Relaxed structures: Li2TeI6

In Li2TeI6, a fraction x of the I atoms was replaced by Br. Every composition used one cell of 9 atoms with 6 of these sites, and the atoms and the lattice relaxed.

Li2TeI6 (P-31m), relaxed in LDA (VASP):
{"group": "P-31m", "cell": {"a": 7.088, "c": 6.628}, "sites": [["I", "6k", 0, 0.339, 0.2548], ["Li", "2c", "1/3", "2/3", 0], ["Te", "1a", 0, 0, 0]]}

Li2TeI6 (P-31m), relaxed in optB88-vdW (CP2K):
{"group": "P-31m", "cell": {"a": 7.381, "c": 6.952}, "sites": [["I", "6k", 0, 0.3388, 0.2504], ["Li", "2c", "1/3", "2/3", 0], ["Te", "1a", 0, 0, 0]]}

Li2TeI4Br2 (C2), relaxed in rVV10 (our DFT code):
{"group": "C2", "cell": {"a": 7.157, "b": 12.349, "c": 6.71, "beta": 90.56}, "sites": [["Br", "4c", 0.1668, 0.8295, 0.7697], ["I", "4c", 0.1582, 0.4967, 0.7354], ["I", "4c", 0.1656, 0.1667, 0.7438], ["Li", "2a", 0, 0.3347, 0], ["Li", "2a", 0, 0.6821, 0], ["Te", "2a", 0, 0.9973, 0]]}

Li2TeI4Br2 (C2), relaxed in r2SCAN+D3(BJ) (our DFT code):
{"group": "C2", "cell": {"a": 7.113, "b": 12.274, "c": 6.816, "beta": 90.58}, "sites": [["Br", "4c", 0.165, 0.8323, 0.7789], ["I", "4c", 0.1632, 0.4975, 0.7435], ["I", "4c", 0.1634, 0.164, 0.7507], ["Li", "2a", 0, 0.3349, 0], ["Li", "2a", 0, 0.6806, 0], ["Te", "2a", 0, 0.997, 0]]}

Li2TeI3Br3 (Cm), relaxed in rVV10 (our DFT code):
{"group": "Cm", "cell": {"a": 7.063, "b": 12.2, "c": 6.628, "beta": 91.75}, "sites": [["Br", "2a", 0.1498, 0.5, 0.7656], ["Br", "4b", 0.3354, 0.3304, 0.2347], ["I", "2a", 0.3403, 0, 0.263], ["I", "4b", 0.1565, 0.17, 0.7352], ["Li", "4b", 0.0155, 0.3321, 0.0198], ["Te", "2a", 0.4952, 0.5, 0.992]]}

Li2TeI3Br3 (Cm), relaxed in r2SCAN+D3(BJ) (our DFT code):
{"group": "Cm", "cell": {"a": 7.014, "b": 12.129, "c": 6.739, "beta": 92.06}, "sites": [["Br", "2a", 0.154, 0.5, 0.7756], ["Br", "4b", 0.3393, 0.3325, 0.2261], ["I", "2a", 0.3368, 0, 0.2568], ["I", "4b", 0.1534, 0.1669, 0.7432], ["Li", "4b", 0.0146, 0.3324, 0.0175], ["Te", "2a", 0.4945, 0.5, 0.994]]}

Li2TeI3Br3 (Cm), relaxed in LDA (VASP):
{"group": "Cm", "cell": {"a": 6.836, "b": 11.829, "c": 6.488, "beta": 92.26}, "sites": [["Br", "2a", 0.1471, 0.5, 0.7686], ["Br", "4b", 0.3377, 0.3301, 0.2334], ["I", "2a", 0.3435, 0, 0.2665], ["I", "4b", 0.1579, 0.1699, 0.7369], ["Li", "4b", 0.0119, 0.3329, 0.0141], ["Te", "2a", 0.4944, 0.5, 0.9959]]}

Li2TeI3Br3 (Cm), relaxed in optB88-vdW (CP2K):
{"group": "Cm", "cell": {"a": 7.097, "b": 12.286, "c": 6.695, "beta": 92.07}, "sites": [["Br", "2a", 0.1503, 0.5, 0.7669], ["Br", "4b", 0.3359, 0.3303, 0.2341], ["I", "2a", 0.345, 0, 0.2626], ["I", "4b", 0.1573, 0.17, 0.739], ["Li", "4b", 0.011, 0.3328, 0.014], ["Te", "2a", 0.4964, 0.5, 0.9964]]}

Li2TeIBr5 (Cm), relaxed in rVV10 (our DFT code):
{"group": "Cm", "cell": {"a": 6.914, "b": 11.855, "c": 6.387, "beta": 91.89}, "sites": [["Br", "2a", 0.3487, 0, 0.249], ["Br", "4b", 0.1628, 0.1685, 0.7569], ["Br", "4b", 0.3408, 0.332, 0.243], ["I", "2a", 0.1538, 0.5, 0.7196], ["Li", "4b", 0.4946, 0.1698, 0.0197], ["Te", "2a", 0.001, 0, 0.9923]]}

Li2TeIBr5 (Cm), relaxed in r2SCAN+D3(BJ) (our DFT code):
{"group": "Cm", "cell": {"a": 6.858, "b": 11.774, "c": 6.466, "beta": 92.02}, "sites": [["Br", "2a", 0.3451, 0, 0.242], ["Br", "4b", 0.1603, 0.166, 0.7646], ["Br", "4b", 0.3424, 0.3341, 0.2363], ["I", "2a", 0.1583, 0.5, 0.7266], ["Li", "4b", 0.4948, 0.1695, 0.0177], ["Te", "2a", 0.0016, 0, 0.9943]]}

Li2TeBr6 (P-31m), relaxed in rVV10 (our DFT code):
{"group": "P-31m", "cell": {"a": 6.782, "c": 6.235}, "sites": [["Br", "6k", 0, 0.3376, 0.2515], ["Li", "2c", "1/3", "2/3", 0], ["Te", "1a", 0, 0, 0]]}

Li2TeBr6 (P-31m), relaxed in r2SCAN+D3(BJ) (our DFT code):
{"group": "P-31m", "cell": {"a": 6.727, "c": 6.305}, "sites": [["Br", "6k", 0, 0.3335, 0.2447], ["Li", "2c", "1/3", "2/3", 0], ["Te", "1a", 0, 0, 0]]}

Li2TeBr6 (P-31m), relaxed in LDA (VASP):
{"group": "P-31m", "cell": {"a": 6.572, "c": 6.069}, "sites": [["Br", "6k", 0, 0.339, 0.2526], ["Li", "2c", "1/3", "2/3", 0], ["Te", "1a", 0, 0, 0]]}

Li2TeBr6 (P-31m), relaxed in optB88-vdW (CP2K):
{"group": "P-31m", "cell": {"a": 6.806, "c": 6.213}, "sites": [["Br", "6k", 0, 0.3383, 0.2527], ["Li", "2c", "1/3", "2/3", 0], ["Te", "1a", 0, 0, 0]]}
